Relaxed surfaces of In5As3Te4Li2 (Cmc21)

Miller indices refer to the conventional cell with roughly a = 4.4 Å, b = 53.9 Å, c = 7.2 Å. A slab's termination, or an adsorbate's site, needn't be the most stable one. Unless it was free, the lattice is the bulk crystal's, which may come from another functional.

A (010) slab (6 As, 10 In, 4 Li and 8 Te atoms), relaxed in r2SCAN+rVV10 with the first 16 atoms held:
28
Lattice="4.3712 0 0 0 7.197 0 0 0 38.8695" pbc="T T F"
As 0 0.905 12.345
In 0 3.565 12.304
In 0 0.034 14.821
Te 0 4.451 14.944
Te 2.186 0.941 16.302
Li 2.186 3.652 16.295
Li 2.186 0.049 18.916
Te 2.186 4.538 18.916
Te 0 0.849 20.258
In 0 3.628 20.398
As 0 4.499 22.876
In 0 7.166 22.897
As 2.186 0.894 24.084
In 2.186 3.564 24.06
As 2.186 4.492 26.531
In 2.186 7.163 26.556
Te 0 4.356 7
Li 0 6.996 7.511
Te 2.186 0.865 8.566
In 2.186 3.687 8.597
As 2.186 4.49 11.108
In 2.186 7.144 11.196
In 0 3.548 27.695
As 0 0.888 27.758
In 0 0.089 30.272
Te 0 4.466 30.323
Li 2.186 3.404 31.375
Te 2.186 0.763 31.866

A (170) slab (18 As, 30 In, 12 Li and 24 Te atoms), relaxed in r2SCAN+rVV10:
84
Lattice="7.197 0 0 0 31.1577 0 0 0 23.3964" pbc="T T F"
Te 0.686 27.634 6.829
Te 0.856 1.144 6.948
Te 0.7 14.164 6.866
As 0.85 9.638 7.011
Te 0.854 18.835 6.991
As 0.843 23.114 6.963
As 0.818 5.471 7.08
Li 3.273 27.696 7.339
Li 3.284 14.245 7.384
In 3.214 23.115 7.913
In 3.367 1.128 7.957
In 3.218 5.448 7.96
In 3.223 9.666 7.95
In 3.372 18.837 7.971
In 0.202 25.347 8.227
In 0.204 11.876 8.257
Li 0.243 16.414 8.296
Te 4.538 25.462 8.337
Li 0.238 29.882 8.265
Te 4.544 12.013 8.385
In 0.126 3.392 8.506
In 0.151 7.604 8.511
Te 4.632 16.464 8.517
In 0.128 21.129 8.5
Te 4.63 29.913 8.468
As 4.6 3.312 8.645
As 4.612 7.543 8.654
As 4.608 21.011 8.668
Te 0.925 29.933 10.939
As 0.988 3.215 11.014
Te 1.023 12.036 11
Li 3.766 12.041 11.02
Te 0.921 16.483 10.975
As 0.983 20.958 11.019
Te 1.02 25.475 10.963
Li 3.764 25.487 10.979
As 0.984 7.533 11.053
In 3.668 3.218 11.164
In 3.655 7.515 11.151
In 3.71 16.58 11.214
In 3.651 20.936 11.169
In 3.714 30.015 11.176
In 0.057 1.07 12.245
In 0.07 5.367 12.232
In 0.116 9.729 12.22
In 0.053 18.807 12.227
In 0.112 23.163 12.183
As 4.582 1.053 12.343
As 4.587 5.371 12.382
Li 0.165 14.256 12.418
Te 4.618 14.268 12.434
As 4.581 18.785 12.377
Te 4.52 23.26 12.421
Li 0.167 27.703 12.377
Te 4.621 27.707 12.397
Te 4.524 9.81 12.458
As 1.014 1.043 14.742
As 1.01 18.733 14.729
As 1.002 5.273 14.752
In 3.749 0.981 14.885
In 3.724 5.194 14.891
Te 1.032 9.831 14.928
In 3.726 18.614 14.896
Te 1.034 23.279 14.879
Te 0.946 27.731 15.012
Li 3.836 9.861 15.132
Te 0.939 14.281 15.059
Li 3.842 23.33 15.101
In 3.802 27.868 15.139
In 3.8 14.396 15.169
In 6.816 3.137 15.437
In 6.965 7.457 15.44
In 6.97 20.906 15.426
In 6.821 30.078 15.446
In 6.812 16.628 15.483
Li 6.882 25.498 16.012
Li 6.871 12.047 16.057
As 4.416 3.114 16.317
Te 4.455 7.441 16.448
As 4.442 16.629 16.433
Te 4.453 20.908 16.406
As 4.449 30.105 16.386
Te 4.299 25.579 16.531
Te 4.285 12.11 16.567

A (1 21 0) slab (30 As, 50 In, 20 Li and 40 Te atoms), relaxed in r2SCAN+rVV10:
140
Lattice="7.197 0 0 0 53.3229 0 0 0 23.6877" pbc="T T F"
Te 4.439 11.464 6.715
Te 4.444 41.835 6.802
Te 0.849 14.466 6.85
Te 0.858 44.826 6.974
Te 4.488 19.475 7.072
Te 0.928 22.527 7.116
Te 4.506 49.819 7.215
As 0.916 6.584 7.272
Li 3.423 13.887 7.267
Te 0.954 52.858 7.252
As 4.512 3.85 7.372
Li 7.161 19.984 7.438
As 4.496 26.918 7.442
As 0.915 36.909 7.352
Li 3.441 44.264 7.355
In 6.873 12.149 7.532
As 0.914 29.68 7.521
As 4.51 34.178 7.467
In 6.878 42.505 7.633
Li 7.181 50.332 7.565
In 3.452 21.835 7.928
In 3.343 6.081 8.048
In 6.933 4.448 8.109
In 3.339 36.406 8.136
In 3.477 52.19 8.08
In 6.935 27.473 8.151
In 3.354 29.123 8.227
In 6.932 34.775 8.193
Li 3.744 10.64 9.163
Li 0.227 15.596 9.199
Li 3.739 40.966 9.227
Te 4.642 15.574 9.27
Te 0.931 18.283 9.291
Li 0.23 45.976 9.312
In 0.125 7.86 9.448
Te 1.015 10.525 9.416
Te 4.648 45.95 9.37
In 3.73 18.178 9.515
In 0.122 38.191 9.523
Te 1.016 40.854 9.499
Te 0.949 48.659 9.451
Te 4.517 8.021 9.604
In 3.677 2.902 9.675
In 0.076 23.334 9.683
As 4.594 23.34 9.697
In 3.677 25.847 9.707
Te 4.514 38.354 9.682
In 3.753 48.561 9.66
In 0.088 0.427 9.792
As 4.607 0.386 9.835
As 0.996 2.887 9.826
As 0.985 25.811 9.775
In 0.084 30.713 9.825
In 3.681 33.216 9.77
As 4.592 30.709 9.898
As 0.996 33.181 9.882
Te 0.921 14.433 11.572
Li 0.157 11.786 11.692
Te 4.598 11.78 11.664
In 3.72 14.431 11.668
As 4.587 19.442 11.668
In 0.062 19.451 11.658
In 3.669 21.915 11.74
As 0.987 21.956 11.733
Te 4.599 42.086 11.73
In 3.728 44.735 11.723
Te 0.925 44.767 11.661
Li 0.157 42.12 11.771
In 0.071 49.893 11.779
As 4.601 49.857 11.815
Li 3.755 6.793 11.917
In 0.07 26.997 11.947
In 3.67 52.343 11.909
As 1.003 52.379 11.873
Te 4.523 4.145 12.026
In 0.129 4.178 11.964
Te 1 6.826 11.958
As 4.586 26.956 11.954
As 0.989 29.471 12.02
In 3.661 29.461 12.03
In 0.122 34.481 12.02
Te 1 37.132 12.024
Li 3.756 37.126 11.995
Te 4.519 34.48 12.116
As 4.594 15.731 13.806
As 0.994 18.203 13.79
In 0.083 15.696 13.918
In 3.683 18.199 13.863
As 4.583 23.102 13.913
As 4.595 46.026 13.862
As 1.009 48.526 13.853
In 3.687 48.486 13.895
In 0.155 0.351 14.028
Te 0.916 10.559 14.006
In 0.078 23.065 13.98
As 0.996 25.572 13.991
In 3.674 25.579 14.005
In 0.079 46.011 14.012
Te 0.918 40.892 14.084
Te 4.547 0.254 14.237
Te 4.615 8.058 14.189
In 3.72 10.722 14.165
In 0.132 30.734 14.173
In 3.724 41.052 14.24
Te 1.049 2.962 14.318
Te 4.614 38.388 14.271
Li 3.828 2.937 14.376
Te 4.529 30.63 14.397
Te 1.044 33.338 14.418
Li 0.14 7.947 14.46
Li 3.826 33.317 14.489
Li 0.145 38.273 14.524
In 3.334 14.137 15.495
In 6.952 19.789 15.46
In 3.337 21.44 15.537
In 6.938 12.507 15.552
In 6.941 42.832 15.64
In 3.334 44.465 15.578
In 7.075 50.045 15.608
In 7.051 27.077 15.759
In 3.279 6.408 16.055
Li 3.582 51.904 16.122
As 0.911 14.735 16.221
As 4.513 19.233 16.167
As 0.897 21.995 16.246
Li 3.563 28.928 16.249
In 3.274 36.764 16.156
Li 7.039 4.649 16.333
As 4.514 12.003 16.336
As 0.914 45.063 16.316
Li 7.021 35.026 16.421
As 4.515 42.329 16.415
Te 4.552 49.377 16.436
Te 0.907 52.417 16.473
Te 4.527 26.385 16.571
Te 0.89 29.438 16.616
Te 4.457 4.087 16.714
Te 4.448 34.446 16.838
Te 0.846 7.078 16.885
Te 0.84 37.449 16.972

A (010) slab (6 As, 10 In, 4 Li and 8 Te atoms), relaxed in r2SCAN+rVV10:
28
Lattice="4.3712 0 0 0 7.197 0 0 0 39.0364" pbc="T T F"
As 0 4.371 6.864
In 0 6.764 7.774
In 2.186 3.697 8.235
As 2.186 0.946 8.373
In 2.186 0.065 10.892
Te 2.186 4.477 10.952
Li 0 3.711 12.305
Te 0 0.992 12.36
Te 0 4.566 14.941
Li 0 0.077 14.974
Te 2.186 0.883 16.316
In 2.186 3.664 16.425
As 2.186 4.537 18.901
In 2.186 0.001 18.958
As 0 0.939 20.135
In 0 3.599 20.079
In 0 0.065 22.611
Te 0 4.482 22.72
Te 2.186 0.967 24.095
Li 2.186 3.675 24.062
Li 2.186 0.113 26.731
Te 2.186 4.591 26.677
Te 0 0.879 28.084
In 0 3.663 28.144
As 0 4.545 30.663
In 0 0.099 30.802
In 2.186 3.165 31.263
As 2.186 0.772 32.173

A (010) slab (12 As, 20 In, 8 Li and 16 Te atoms), relaxed in r2SCAN+rVV10 with the first 32 atoms held:
56
Lattice="4.3712 0 0 0 7.197 0 0 0 66.0124" pbc="T T F"
Li 2.186 0.049 18.916
Te 2.186 4.538 18.916
Te 0 0.849 20.258
In 0 3.628 20.398
As 0 4.499 22.876
In 0 7.166 22.897
As 2.186 0.894 24.084
In 2.186 3.564 24.06
As 2.186 4.492 26.531
In 2.186 7.163 26.556
As 0 0.901 27.74
In 0 3.567 27.718
In 0 0.029 30.218
Te 0 4.448 30.358
Te 2.186 0.939 31.699
Li 2.186 3.647 31.699
Li 2.186 0.053 34.32
Te 2.186 4.54 34.313
Te 0 0.852 35.671
In 0 3.632 35.794
As 0 4.504 38.27
In 0 7.164 38.311
In 2.186 3.565 39.447
As 2.186 0.905 39.488
In 2.186 0.034 41.964
Te 2.186 4.451 42.087
Te 0 0.941 43.445
Li 0 3.652 43.438
Li 0 0.049 46.059
Te 0 4.538 46.059
Te 2.186 0.849 47.401
In 2.186 3.628 47.54
Te 0 4.402 6.976
Li 0 7.035 7.516
Te 2.186 0.911 8.571
In 2.186 3.733 8.573
As 2.186 4.533 11.084
In 2.186 7.189 11.201
In 0 3.598 12.27
As 0 0.938 12.365
In 0 0.062 14.838
Te 0 4.477 14.917
Te 2.186 0.966 16.319
Li 2.186 3.678 16.279
As 2.186 4.504 50.013
In 2.186 7.171 50.044
As 0 0.896 51.239
In 0 3.566 51.191
As 0 4.5 53.657
In 0 7.171 53.718
In 2.186 3.566 54.831
As 2.186 0.904 54.912
In 2.186 0.1 57.424
Te 2.186 4.477 57.46
Li 0 3.409 58.512
Te 0 0.773 59.019
